Relaxed crystal structures

GeC (F-43m), relaxed in r2SCAN:
{"group": "F-43m", "cell": {"a": 4.568}, "sites": [["Ge", "4a", 0, 0, 0], ["C", "4c", 0.25, 0.25, 0.25]]}

GeSi6C7 (R3), relaxed in r2SCAN:
{"group": "R3", "cell": {"a": 8.205, "c": 7.597}, "sites": [["Ge", "3a", 0, 0, 0], ["Si", "9b", 0.4287, 0.1419, -0.0012], ["Si", "9b", 0.5707, 0.8574, 0.0022], ["C", "3a", 0, 0, 0.2592], ["C", "9b", 0.4198, 0.1369, 0.2464], ["C", "9b", 0.5715, 0.8582, 0.2514]]}

GeSiHCl (P3m1), relaxed in r2SCAN:
{"group": "P3m1", "cell": {"a": 3.946, "c": 6.617}, "sites": [["Ge", "1b", "1/3", "2/3", 0.4], ["H", "1b", "1/3", "2/3", 0.1685], ["Si", "1c", "2/3", "1/3", 0.51], ["Cl", "1c", "2/3", "1/3", 0.8234]]}

GeSi (P3112), relaxed in r2SCAN:
{"group": "P3_112", "cell": {"a": 5.55, "c": 5.196}, "sites": [["Si", "3a", 0.2354, 0.7646, "1/3"], ["Ge", "3b", 0.7707, 0.2293, "5/6"]]}

GeSi6C7 (P63), relaxed in r2SCAN:
{"group": "P6_3", "cell": {"a": 8.19, "c": 5.086}, "sites": [["Ge", "2b", "1/3", "2/3", 0], ["Si", "6c", 0.7643, 0.8089, -0.0026], ["Si", "6c", 0.9054, 0.5254, -0.001], ["C", "2b", "1/3", "2/3", 0.389], ["C", "6c", 0.7632, 0.8082, 0.3722], ["C", "6c", 0.9135, 0.531, 0.3706]]}

Cs2GeTe3 (C2/m), relaxed in r2SCAN:
{"group": "C2/m", "cell": {"a": 13.436, "b": 8.237, "c": 11.905, "beta": 116.71}, "sites": [["Cs", "4i", 0.1749, 0.5, 0.1046], ["Cs", "4i", 0.1872, 0.5, 0.5781], ["Ge", "4i", 0.0062, 0, 0.1566], ["Te", "4i", 0.1608, 0, 0.0744], ["Te", "8j", 0.0119, 0.2686, 0.263]]}

Cs2GeTe2S (C2/m), relaxed in r2SCAN:
{"group": "C2/m", "cell": {"a": 15.421, "b": 7.736, "c": 11.098, "beta": 127.81}, "sites": [["Cs", "4i", 0.0797, 0, 0.3401], ["Cs", "4i", 0.2817, 0, 0.1724], ["Ge", "4i", 0.3932, 0, 0.8289], ["S", "4g", 0, 0.282, 0], ["Te", "4i", 0.2047, 0, 0.7643], ["Te", "4i", 0.4012, 0, 0.6083]]}

KGe2N3 (Cmc21), relaxed in r2SCAN:
{"group": "Cmc2_1", "cell": {"a": 9.998, "b": 5.953, "c": 5.262}, "sites": [["K", "4a", 0, 0.3459, 0.95], ["Ge", "8b", 0.1735, 0.8565, 0.97], ["N", "8b", 0.2359, 0.8821, 0.306], ["N", "4a", 0, 0.2009, 0.4373]]}

KGe2N3 (Cmc21), relaxed in r2SCANh:
{"group": "Cmc2_1", "cell": {"a": 9.971, "b": 5.933, "c": 5.246}, "sites": [["K", "4a", 0, 0.346, 0.95], ["Ge", "8b", 0.1735, 0.8564, 0.9691], ["N", "8b", 0.2358, 0.882, 0.3051], ["N", "4a", 0, 0.1993, 0.4379]]}

Li2GeSe3 (Cmc21), relaxed in r2SCAN:
{"group": "Cmc2_1", "cell": {"a": 12.34, "b": 7.139, "c": 6.519}, "sites": [["Li", "8b", 0.1662, 0.3472, 0], ["Ge", "4a", 0, 0.1651, 0.4821], ["Se", "8b", 0.1583, 0.3119, 0.386], ["Se", "4a", 0, 0.1552, 0.8603]]}
